Relaxed structures from a DFT study of atomic Cl adsorbed on Ir(111) precovered with 5.8 CO per nm²

They can include metastable forms and reference structures, such as a clean host or a free molecule. Learned potentials proposed many of the starting structures, and made any amorphous part.

A slab (C6ClIr96O6), relaxed in rev-vdW-DF2 with the first 64 atoms held:
109
Lattice="10.9144 0 0 -5.4572 9.4522 0 0 0 27.5" pbc="T T F"
Ir 1.364 0.788 6
Ir 4.093 0.788 6
Ir 6.822 0.788 6
Ir 9.55 0.788 6
Ir 0 3.151 6
Ir 2.729 3.151 6
Ir 5.457 3.151 6
Ir 8.186 3.151 6
Ir -1.364 5.514 6
Ir 1.364 5.514 6
Ir 4.093 5.514 6
Ir 6.822 5.514 6
Ir -2.729 7.877 6
Ir 0 7.877 6
Ir 2.729 7.877 6
Ir 5.457 7.877 6
Ir 0 0 8.228
Ir 2.729 0 8.228
Ir 5.457 0 8.228
Ir 8.186 0 8.228
Ir -1.364 2.363 8.228
Ir 1.364 2.363 8.228
Ir 4.093 2.363 8.228
Ir 6.822 2.363 8.228
Ir -2.729 4.726 8.228
Ir 0 4.726 8.228
Ir 2.729 4.726 8.228
Ir 5.457 4.726 8.228
Ir -4.093 7.089 8.228
Ir -1.364 7.089 8.228
Ir 1.364 7.089 8.228
Ir 4.093 7.089 8.228
Ir 0 1.575 10.456
Ir 2.729 1.575 10.456
Ir 5.457 1.575 10.456
Ir 8.186 1.575 10.456
Ir -1.364 3.938 10.456
Ir 1.364 3.938 10.456
Ir 4.093 3.938 10.456
Ir 6.822 3.938 10.456
Ir -2.729 6.301 10.456
Ir 0 6.301 10.456
Ir 2.729 6.301 10.456
Ir 5.457 6.301 10.456
Ir -4.093 8.665 10.456
Ir -1.364 8.665 10.456
Ir 1.364 8.665 10.456
Ir 4.093 8.665 10.456
Ir 1.364 0.788 12.684
Ir 4.093 0.788 12.684
Ir 6.822 0.788 12.684
Ir 9.55 0.788 12.684
Ir 0 3.151 12.684
Ir 2.729 3.151 12.684
Ir 5.457 3.151 12.684
Ir 8.186 3.151 12.684
Ir -1.364 5.514 12.684
Ir 1.364 5.514 12.684
Ir 4.093 5.514 12.684
Ir 6.822 5.514 12.684
Ir -2.729 7.877 12.684
Ir 0 7.877 12.684
Ir 2.729 7.877 12.684
Ir 5.457 7.877 12.684
Ir 5.461 0.002 14.896
Ir -1.36 2.371 14.893
Ir 1.377 2.369 14.891
Ir 6.812 2.364 14.896
Ir -2.717 4.729 14.92
Ir -0.014 4.737 14.925
Ir 2.73 4.723 14.894
Ir 5.457 4.717 14.9
Ir -4.082 7.094 14.924
Ir -1.362 7.064 14.922
Ir 1.36 7.079 14.894
Ir 4.098 7.098 14.899
Ir -2.714 9.449 14.886
Ir 2.736 9.448 14.892
Ir 5.452 9.439 14.902
Ir 4.102 2.366 14.962
Ir -0.013 1.587 17.023
Ir 8.192 1.568 17.044
Ir 2.745 6.302 17.039
Ir 5.453 6.293 17.046
Ir -1.332 8.653 17.04
Ir 1.381 8.655 17.04
Ir 2.725 1.565 17.085
Ir 1.377 3.925 17.059
Ir 6.822 3.928 17.057
Ir -4.075 8.661 17.082
Ir 5.492 1.549 17.306
Ir -1.357 3.893 17.294
Ir 4.088 3.959 17.314
Ir -2.757 6.305 17.303
Ir 0.045 6.31 17.297
Ir 4.089 8.661 17.3
C 5.608 1.392 19.141
C -1.344 3.657 19.125
C 4.01 4.112 19.149
C -2.949 6.374 19.136
C 0.247 6.431 19.129
C 4.077 8.655 19.144
Cl 1.946 0.459 19.152
O 5.673 1.29 20.291
O -1.334 3.503 20.271
O 3.954 4.199 20.301
O -3.079 6.425 20.284
O 0.379 6.506 20.275
O 4.074 8.651 20.3

A slab (C6ClIr96O6), relaxed in rev-vdW-DF2 with the first 64 atoms held:
109
Lattice="10.9144 0 0 -5.4572 9.4522 0 0 0 27.5" pbc="T T F"
Ir 1.364 0.788 6
Ir 4.093 0.788 6
Ir 6.822 0.788 6
Ir 9.55 0.788 6
Ir 0 3.151 6
Ir 2.729 3.151 6
Ir 5.457 3.151 6
Ir 8.186 3.151 6
Ir -1.364 5.514 6
Ir 1.364 5.514 6
Ir 4.093 5.514 6
Ir 6.822 5.514 6
Ir -2.729 7.877 6
Ir 0 7.877 6
Ir 2.729 7.877 6
Ir 5.457 7.877 6
Ir 0 0 8.228
Ir 2.729 0 8.228
Ir 5.457 0 8.228
Ir 8.186 0 8.228
Ir -1.364 2.363 8.228
Ir 1.364 2.363 8.228
Ir 4.093 2.363 8.228
Ir 6.822 2.363 8.228
Ir -2.729 4.726 8.228
Ir 0 4.726 8.228
Ir 2.729 4.726 8.228
Ir 5.457 4.726 8.228
Ir -4.093 7.089 8.228
Ir -1.364 7.089 8.228
Ir 1.364 7.089 8.228
Ir 4.093 7.089 8.228
Ir 0 1.575 10.456
Ir 2.729 1.575 10.456
Ir 5.457 1.575 10.456
Ir 8.186 1.575 10.456
Ir -1.364 3.938 10.456
Ir 1.364 3.938 10.456
Ir 4.093 3.938 10.456
Ir 6.822 3.938 10.456
Ir -2.729 6.301 10.456
Ir 0 6.301 10.456
Ir 2.729 6.301 10.456
Ir 5.457 6.301 10.456
Ir -4.093 8.665 10.456
Ir -1.364 8.665 10.456
Ir 1.364 8.665 10.456
Ir 4.093 8.665 10.456
Ir 1.364 0.788 12.684
Ir 4.093 0.788 12.684
Ir 6.822 0.788 12.684
Ir 9.55 0.788 12.684
Ir 0 3.151 12.684
Ir 2.729 3.151 12.684
Ir 5.457 3.151 12.684
Ir 8.186 3.151 12.684
Ir -1.364 5.514 12.684
Ir 1.364 5.514 12.684
Ir 4.093 5.514 12.684
Ir 6.822 5.514 12.684
Ir -2.729 7.877 12.684
Ir 0 7.877 12.684
Ir 2.729 7.877 12.684
Ir 5.457 7.877 12.684
Ir 5.462 0.004 14.896
Ir 4.086 2.347 14.927
Ir -1.351 2.374 14.896
Ir 1.368 2.377 14.905
Ir 6.819 2.36 14.892
Ir -2.71 4.733 14.914
Ir 2.712 4.723 14.897
Ir 5.463 4.726 14.885
Ir -4.082 7.101 14.919
Ir -1.364 7.065 14.915
Ir 1.357 7.077 14.895
Ir 4.088 7.101 14.901
Ir -2.721 9.446 14.883
Ir 2.734 9.446 14.894
Ir 5.453 9.447 14.906
Ir -0.007 4.734 14.965
Ir -0.028 1.576 17.031
Ir 8.188 1.561 17.043
Ir 6.799 3.937 17.049
Ir -1.33 8.661 17.034
Ir 1.379 8.667 17.046
Ir 2.756 1.552 17.08
Ir 4.125 3.958 17.054
Ir 2.761 6.296 17.051
Ir 5.443 6.278 17.052
Ir -4.081 8.663 17.076
Ir 5.479 1.579 17.315
Ir -1.384 3.895 17.288
Ir 1.417 3.921 17.291
Ir -2.767 6.309 17.296
Ir 0.034 6.335 17.293
Ir 4.085 8.656 17.3
Cl 1.942 0.441 19.142
C -1.492 3.667 19.119
C 1.656 3.836 19.12
C -2.992 6.397 19.126
C 0.143 6.573 19.122
C 4.072 8.652 19.144
C 5.515 1.571 19.158
O 5.532 1.567 20.313
O -1.55 3.524 20.265
O 1.811 3.778 20.264
O -3.148 6.464 20.269
O 0.213 6.716 20.267
O 4.069 8.649 20.3

A slab (C6ClIr96O6), relaxed in rev-vdW-DF2 with the first 64 atoms held:
109
Lattice="10.9144 0 0 -5.4572 9.4522 0 0 0 27.5" pbc="T T F"
Ir 1.364 0.788 6
Ir 4.093 0.788 6
Ir 6.822 0.788 6
Ir 9.55 0.788 6
Ir 0 3.151 6
Ir 2.729 3.151 6
Ir 5.457 3.151 6
Ir 8.186 3.151 6
Ir -1.364 5.514 6
Ir 1.364 5.514 6
Ir 4.093 5.514 6
Ir 6.822 5.514 6
Ir -2.729 7.877 6
Ir 0 7.877 6
Ir 2.729 7.877 6
Ir 5.457 7.877 6
Ir 0 0 8.228
Ir 2.729 0 8.228
Ir 5.457 0 8.228
Ir 8.186 0 8.228
Ir -1.364 2.363 8.228
Ir 1.364 2.363 8.228
Ir 4.093 2.363 8.228
Ir 6.822 2.363 8.228
Ir -2.729 4.726 8.228
Ir 0 4.726 8.228
Ir 2.729 4.726 8.228
Ir 5.457 4.726 8.228
Ir -4.093 7.089 8.228
Ir -1.364 7.089 8.228
Ir 1.364 7.089 8.228
Ir 4.093 7.089 8.228
Ir 0 1.575 10.456
Ir 2.729 1.575 10.456
Ir 5.457 1.575 10.456
Ir 8.186 1.575 10.456
Ir -1.364 3.938 10.456
Ir 1.364 3.938 10.456
Ir 4.093 3.938 10.456
Ir 6.822 3.938 10.456
Ir -2.729 6.301 10.456
Ir 0 6.301 10.456
Ir 2.729 6.301 10.456
Ir 5.457 6.301 10.456
Ir -4.093 8.665 10.456
Ir -1.364 8.665 10.456
Ir 1.364 8.665 10.456
Ir 4.093 8.665 10.456
Ir 1.364 0.788 12.684
Ir 4.093 0.788 12.684
Ir 6.822 0.788 12.684
Ir 9.55 0.788 12.684
Ir 0 3.151 12.684
Ir 2.729 3.151 12.684
Ir 5.457 3.151 12.684
Ir 8.186 3.151 12.684
Ir -1.364 5.514 12.684
Ir 1.364 5.514 12.684
Ir 4.093 5.514 12.684
Ir 6.822 5.514 12.684
Ir -2.729 7.877 12.684
Ir 0 7.877 12.684
Ir 2.729 7.877 12.684
Ir 5.457 7.877 12.684
Ir 2.731 0.003 14.924
Ir 8.196 0.001 14.93
Ir 1.37 2.335 14.924
Ir -1.346 2.352 14.894
Ir 4.086 2.352 14.888
Ir 6.823 2.356 14.88
Ir -2.724 4.736 14.878
Ir -0.006 4.718 14.928
Ir 2.724 4.725 14.877
Ir 5.477 4.729 14.919
Ir -1.354 7.094 14.899
Ir 1.36 7.093 14.917
Ir 4.108 7.094 14.899
Ir 6.816 7.093 14.914
Ir -5.427 9.449 14.93
Ir 0.005 9.43 14.894
Ir 5.465 1.569 17.037
Ir 4.085 3.936 17.042
Ir -2.71 6.293 17.046
Ir 8.179 1.551 17.056
Ir 1.402 3.948 17.055
Ir 6.803 3.933 17.061
Ir -1.35 3.954 17.061
Ir 2.739 6.276 17.06
Ir 4.098 8.644 17.063
Ir -1.334 8.653 17.062
Ir -0.001 1.578 17.271
Ir 2.787 1.599 17.307
Ir 0.006 6.276 17.306
Ir 5.433 6.267 17.309
Ir -4.063 8.632 17.272
Ir 1.383 8.672 17.309
Cl 8.066 3.219 19.046
C -0.101 1.636 19.112
C 3.051 1.761 19.128
C -0.079 6.129 19.142
C 5.296 6.06 19.137
C -3.86 8.496 19.105
C 1.48 8.815 19.144
O -3.719 8.408 20.249
O -0.153 1.67 20.267
O 3.229 1.875 20.265
O 5.202 5.902 20.279
O -0.138 6.018 20.291
O 1.556 8.917 20.294

A slab (C6ClIr96O6), relaxed in rev-vdW-DF2 with the first 64 atoms held:
109
Lattice="10.9144 0 0 -5.4572 9.4522 0 0 0 27.5" pbc="T T F"
Ir 1.364 0.788 6
Ir 4.093 0.788 6
Ir 6.822 0.788 6
Ir 9.55 0.788 6
Ir 0 3.151 6
Ir 2.729 3.151 6
Ir 5.457 3.151 6
Ir 8.186 3.151 6
Ir -1.364 5.514 6
Ir 1.364 5.514 6
Ir 4.093 5.514 6
Ir 6.822 5.514 6
Ir -2.729 7.877 6
Ir 0 7.877 6
Ir 2.729 7.877 6
Ir 5.457 7.877 6
Ir 0 0 8.228
Ir 2.729 0 8.228
Ir 5.457 0 8.228
Ir 8.186 0 8.228
Ir -1.364 2.363 8.228
Ir 1.364 2.363 8.228
Ir 4.093 2.363 8.228
Ir 6.822 2.363 8.228
Ir -2.729 4.726 8.228
Ir 0 4.726 8.228
Ir 2.729 4.726 8.228
Ir 5.457 4.726 8.228
Ir -4.093 7.089 8.228
Ir -1.364 7.089 8.228
Ir 1.364 7.089 8.228
Ir 4.093 7.089 8.228
Ir 0 1.575 10.456
Ir 2.729 1.575 10.456
Ir 5.457 1.575 10.456
Ir 8.186 1.575 10.456
Ir -1.364 3.938 10.456
Ir 1.364 3.938 10.456
Ir 4.093 3.938 10.456
Ir 6.822 3.938 10.456
Ir -2.729 6.301 10.456
Ir 0 6.301 10.456
Ir 2.729 6.301 10.456
Ir 5.457 6.301 10.456
Ir -4.093 8.665 10.456
Ir -1.364 8.665 10.456
Ir 1.364 8.665 10.456
Ir 4.093 8.665 10.456
Ir 1.364 0.788 12.684
Ir 4.093 0.788 12.684
Ir 6.822 0.788 12.684
Ir 9.55 0.788 12.684
Ir 0 3.151 12.684
Ir 2.729 3.151 12.684
Ir 5.457 3.151 12.684
Ir 8.186 3.151 12.684
Ir -1.364 5.514 12.684
Ir 1.364 5.514 12.684
Ir 4.093 5.514 12.684
Ir 6.822 5.514 12.684
Ir -2.729 7.877 12.684
Ir 0 7.877 12.684
Ir 2.729 7.877 12.684
Ir 5.457 7.877 12.684
Ir 10.904 0.007 14.91
Ir -1.353 2.349 14.893
Ir 1.378 2.348 14.921
Ir 4.1 2.378 14.909
Ir 6.824 2.366 14.909
Ir 0.009 4.732 14.893
Ir 2.737 4.734 14.898
Ir 5.459 4.713 14.914
Ir 8.187 4.717 14.883
Ir -1.337 7.099 14.932
Ir 1.367 7.101 14.93
Ir 4.086 7.092 14.9
Ir 6.816 7.082 14.88
Ir 0.011 9.447 14.902
Ir 2.743 9.442 14.917
Ir -2.727 9.451 14.884
Ir 5.497 1.595 17.038
Ir -1.358 3.937 17.037
Ir 1.371 3.942 17.043
Ir -2.743 6.299 17.046
Ir -4.09 8.624 17.041
Ir 2.727 1.561 17.073
Ir 8.201 1.583 17.057
Ir 2.74 6.286 17.061
Ir 5.483 6.295 17.051
Ir -1.397 8.643 17.088
Ir 0.009 1.6 17.294
Ir 4.081 3.943 17.292
Ir 6.866 3.938 17.315
Ir -0.007 6.268 17.303
Ir 4.126 8.631 17.288
Ir 1.363 8.681 17.271
Cl 3.547 0.49 19.134
C 0.08 1.79 19.13
C 3.908 3.976 19.129
C -0.073 6.081 19.139
C 4.291 8.418 19.116
C 1.297 8.872 19.107
C 7.039 3.935 19.151
O 0.141 1.921 20.277
O 7.155 3.932 20.301
O 3.791 3.995 20.279
O -0.119 5.957 20.287
O 4.406 8.276 20.258
O 1.25 8.996 20.256

A slab (C6ClIr96O6), relaxed in rev-vdW-DF2 with the first 64 atoms held:
109
Lattice="10.9144 0 0 -5.4572 9.4522 0 0 0 27.5" pbc="T T F"
Ir 1.364 0.788 6
Ir 4.093 0.788 6
Ir 6.822 0.788 6
Ir 9.55 0.788 6
Ir 0 3.151 6
Ir 2.729 3.151 6
Ir 5.457 3.151 6
Ir 8.186 3.151 6
Ir -1.364 5.514 6
Ir 1.364 5.514 6
Ir 4.093 5.514 6
Ir 6.822 5.514 6
Ir -2.729 7.877 6
Ir 0 7.877 6
Ir 2.729 7.877 6
Ir 5.457 7.877 6
Ir 0 0 8.228
Ir 2.729 0 8.228
Ir 5.457 0 8.228
Ir 8.186 0 8.228
Ir -1.364 2.363 8.228
Ir 1.364 2.363 8.228
Ir 4.093 2.363 8.228
Ir 6.822 2.363 8.228
Ir -2.729 4.726 8.228
Ir 0 4.726 8.228
Ir 2.729 4.726 8.228
Ir 5.457 4.726 8.228
Ir -4.093 7.089 8.228
Ir -1.364 7.089 8.228
Ir 1.364 7.089 8.228
Ir 4.093 7.089 8.228
Ir 0 1.575 10.456
Ir 2.729 1.575 10.456
Ir 5.457 1.575 10.456
Ir 8.186 1.575 10.456
Ir -1.364 3.938 10.456
Ir 1.364 3.938 10.456
Ir 4.093 3.938 10.456
Ir 6.822 3.938 10.456
Ir -2.729 6.301 10.456
Ir 0 6.301 10.456
Ir 2.729 6.301 10.456
Ir 5.457 6.301 10.456
Ir -4.093 8.665 10.456
Ir -1.364 8.665 10.456
Ir 1.364 8.665 10.456
Ir 4.093 8.665 10.456
Ir 1.364 0.788 12.684
Ir 4.093 0.788 12.684
Ir 6.822 0.788 12.684
Ir 9.55 0.788 12.684
Ir 0 3.151 12.684
Ir 2.729 3.151 12.684
Ir 5.457 3.151 12.684
Ir 8.186 3.151 12.684
Ir -1.364 5.514 12.684
Ir 1.364 5.514 12.684
Ir 4.093 5.514 12.684
Ir 6.822 5.514 12.684
Ir -2.729 7.877 12.684
Ir 0 7.877 12.684
Ir 2.729 7.877 12.684
Ir 5.457 7.877 12.684
Ir -0.004 0.012 14.874
Ir 2.743 0.007 14.878
Ir 5.471 0.016 14.891
Ir 8.179 0.02 14.887
Ir 1.363 2.376 14.883
Ir 4.105 2.373 14.946
Ir 9.547 2.363 14.945
Ir -0.006 4.739 14.911
Ir 2.728 4.72 14.886
Ir 5.459 4.698 14.91
Ir 8.197 4.7 14.919
Ir -4.079 7.091 14.923
Ir -1.349 7.071 14.903
Ir 1.358 7.09 14.893
Ir 4.095 7.081 14.879
Ir 6.825 2.372 14.961
Ir 1.379 3.951 17.039
Ir 2.752 6.319 17.046
Ir 5.451 6.323 17.049
Ir -1.361 8.646 17.038
Ir 1.388 8.647 17.037
Ir 4.098 8.618 17.04
Ir 0.014 1.556 17.057
Ir 2.739 1.571 17.051
Ir -2.726 6.317 17.062
Ir -4.085 8.614 17.085
Ir 5.442 1.524 17.299
Ir 8.219 1.509 17.305
Ir -1.321 3.94 17.273
Ir 4.05 3.968 17.314
Ir 6.824 3.969 17.267
Ir 0.025 6.339 17.305
Cl 1.351 0.74 19.04
C 8.341 1.222 19.124
C 5.263 1.304 19.123
C -1.061 3.872 19.102
C 3.755 4.096 19.132
C 6.825 4.16 19.107
C 0.171 6.605 19.127
O -0.87 3.806 20.24
O 8.425 1.028 20.262
O 5.13 1.165 20.264
O 3.543 4.169 20.266
O 6.828 4.266 20.258
O 0.272 6.798 20.262

A slab (C6Ir96O6), relaxed in rev-vdW-DF2 with the first 64 atoms held:
108
Lattice="10.9144 0 0 -5.4572 9.4522 0 0 0 27.5" pbc="T T F"
Ir 1.364 0.788 6
Ir 4.093 0.788 6
Ir 6.822 0.788 6
Ir 9.55 0.788 6
Ir 0 3.151 6
Ir 2.729 3.151 6
Ir 5.457 3.151 6
Ir 8.186 3.151 6
Ir -1.364 5.514 6
Ir 1.364 5.514 6
Ir 4.093 5.514 6
Ir 6.822 5.514 6
Ir -2.729 7.877 6
Ir 0 7.877 6
Ir 2.729 7.877 6
Ir 5.457 7.877 6
Ir 0 0 8.228
Ir 2.729 0 8.228
Ir 5.457 0 8.228
Ir 8.186 0 8.228
Ir -1.364 2.363 8.228
Ir 1.364 2.363 8.228
Ir 4.093 2.363 8.228
Ir 6.822 2.363 8.228
Ir -2.729 4.726 8.228
Ir 0 4.726 8.228
Ir 2.729 4.726 8.228
Ir 5.457 4.726 8.228
Ir -4.093 7.089 8.228
Ir -1.364 7.089 8.228
Ir 1.364 7.089 8.228
Ir 4.093 7.089 8.228
Ir 0 1.575 10.456
Ir 2.729 1.575 10.456
Ir 5.457 1.575 10.456
Ir 8.186 1.575 10.456
Ir -1.364 3.938 10.456
Ir 1.364 3.938 10.456
Ir 4.093 3.938 10.456
Ir 6.822 3.938 10.456
Ir -2.729 6.301 10.456
Ir 0 6.301 10.456
Ir 2.729 6.301 10.456
Ir 5.457 6.301 10.456
Ir -4.093 8.665 10.456
Ir -1.364 8.665 10.456
Ir 1.364 8.665 10.456
Ir 4.093 8.665 10.456
Ir 1.364 0.788 12.684
Ir 4.093 0.788 12.684
Ir 6.822 0.788 12.684
Ir 9.55 0.788 12.684
Ir 0 3.151 12.684
Ir 2.729 3.151 12.684
Ir 5.457 3.151 12.684
Ir 8.186 3.151 12.684
Ir -1.364 5.514 12.684
Ir 1.364 5.514 12.684
Ir 4.093 5.514 12.684
Ir 6.822 5.514 12.684
Ir -2.729 7.877 12.684
Ir 0 7.877 12.684
Ir 2.729 7.877 12.684
Ir 5.457 7.877 12.684
Ir 5.462 0.001 14.899
Ir -1.365 2.372 14.894
Ir 1.369 2.37 14.887
Ir 4.113 2.374 14.926
Ir 6.815 2.361 14.904
Ir -2.715 4.73 14.925
Ir -0.014 4.734 14.929
Ir 2.732 4.724 14.896
Ir 5.458 4.713 14.905
Ir -4.084 7.075 14.893
Ir -1.361 7.065 14.928
Ir 1.359 7.08 14.897
Ir 4.098 7.096 14.899
Ir -2.716 9.447 14.889
Ir 2.738 9.449 14.9
Ir 5.445 9.441 14.898
Ir 0.034 1.56 17.047
Ir 2.747 6.306 17.04
Ir 5.461 6.298 17.045
Ir 1.383 8.656 17.043
Ir 2.713 1.558 17.059
Ir 8.199 1.567 17.05
Ir 1.385 3.905 17.061
Ir 6.826 3.929 17.059
Ir -4.074 8.682 17.053
Ir -1.375 8.681 17.055
Ir 5.481 1.546 17.301
Ir -1.349 3.889 17.288
Ir 4.09 3.953 17.305
Ir -2.758 6.321 17.305
Ir 0.044 6.314 17.282
Ir 4.107 8.664 17.304
C 5.581 1.385 19.137
C -1.357 3.664 19.122
C 4.008 4.112 19.142
C -2.953 6.428 19.137
C 0.254 6.427 19.116
C 4.111 8.658 19.15
O 5.644 1.278 20.286
O -1.362 3.522 20.269
O 3.954 4.212 20.292
O -3.076 6.498 20.284
O 0.39 6.499 20.262
O 4.115 8.654 20.305
